Relaxed crystal structures

Cd4Te3S (I-42m), relaxed in r2SCAN+rVV10:
{"group": "I-42m", "cell": {"a": 6.354, "c": 12.656}, "sites": [["Cd", "8i", 0.2315, 0.2315, 0.1177], ["S", "2a", 0, 0, 0], ["Te", "2b", 0, 0, 0.5], ["Te", "4d", 0, 0.5, 0.25]]}

TeS (P3121), relaxed in r2SCAN+rVV10:
{"group": "P3_121", "cell": {"a": 4.382, "c": 10.32}, "sites": [["Te", "3a", 0.2757, 0, "1/3"], ["S", "3b", 0.1836, 0, "5/6"]]}

Cd4TeS7 (R3), relaxed in r2SCAN+rVV10:
{"group": "R3", "cell": {"a": 9.135, "c": 11.068}, "sites": [["Cd", "3a", 0, 0, 0], ["Cd", "9b", 0.1767, 0.3499, 0.3326], ["Te", "3a", 0, 0, 0.3906], ["S", "3a", 0, 0, 0.6078], ["S", "9b", 0.5617, 0.6267, 0.5339], ["S", "9b", 0.4405, 0.3796, 0.4673]]}

CuS (Pbca), relaxed in r2SCAN+rVV10:
{"group": "Pbca", "cell": {"a": 5.198, "b": 6.69, "c": 6.948}, "sites": [["Cu", "8c", 0.4587, 0.1205, 0.8627], ["S", "8c", 0.1332, 0.0736, 0.0963]]}

Cu2TeS3 (Cc), relaxed in r2SCAN+rVV10:
{"group": "Cc", "cell": {"a": 6.375, "b": 10.921, "c": 7.186, "beta": 108.65}, "sites": [["Te", "4a", 0.011, 0.1337, 0.965], ["Cu", "4a", -0.0026, 0.4423, -0.0096], ["Cu", "4a", 0.0437, 0.7623, 0.0081], ["S", "4a", 0.8655, 0.9437, 0.0344], ["S", "4a", 0.9128, 0.283, 0.1757], ["S", "4a", 0.4012, 0.1034, 0.1513]]}

SnTe (P213), relaxed in r2SCAN+rVV10:
{"group": "P2_13", "cell": {"a": 12.808}, "sites": [["Sn", "4a", 0.0295, 0.0295, 0.0295], ["Sn", "4a", 0.469, 0.469, 0.469], ["Sn", "12b", 0.9897, 0.2814, 0.2123], ["Sn", "12b", 0.9741, 0.2802, 0.7147], ["Te", "4a", 0.2093, 0.2093, 0.2093], ["Te", "4a", 0.7975, 0.7975, 0.7975], ["Te", "12b", 0.3016, 0.9451, 0.0025], ["Te", "12b", 0.7994, 0.0557, 0.0091]]}

Cu2S3 (C2), relaxed in r2SCAN+rVV10:
{"group": "C2", "cell": {"a": 9.911, "b": 4.331, "c": 3.76, "beta": 100.34}, "sites": [["Cu", "4c", 0.8617, 0.628, 0.2375], ["S", "4c", 0.8493, 0.3176, 0.7325], ["S", "2a", 0, -0.0197, 0]]}
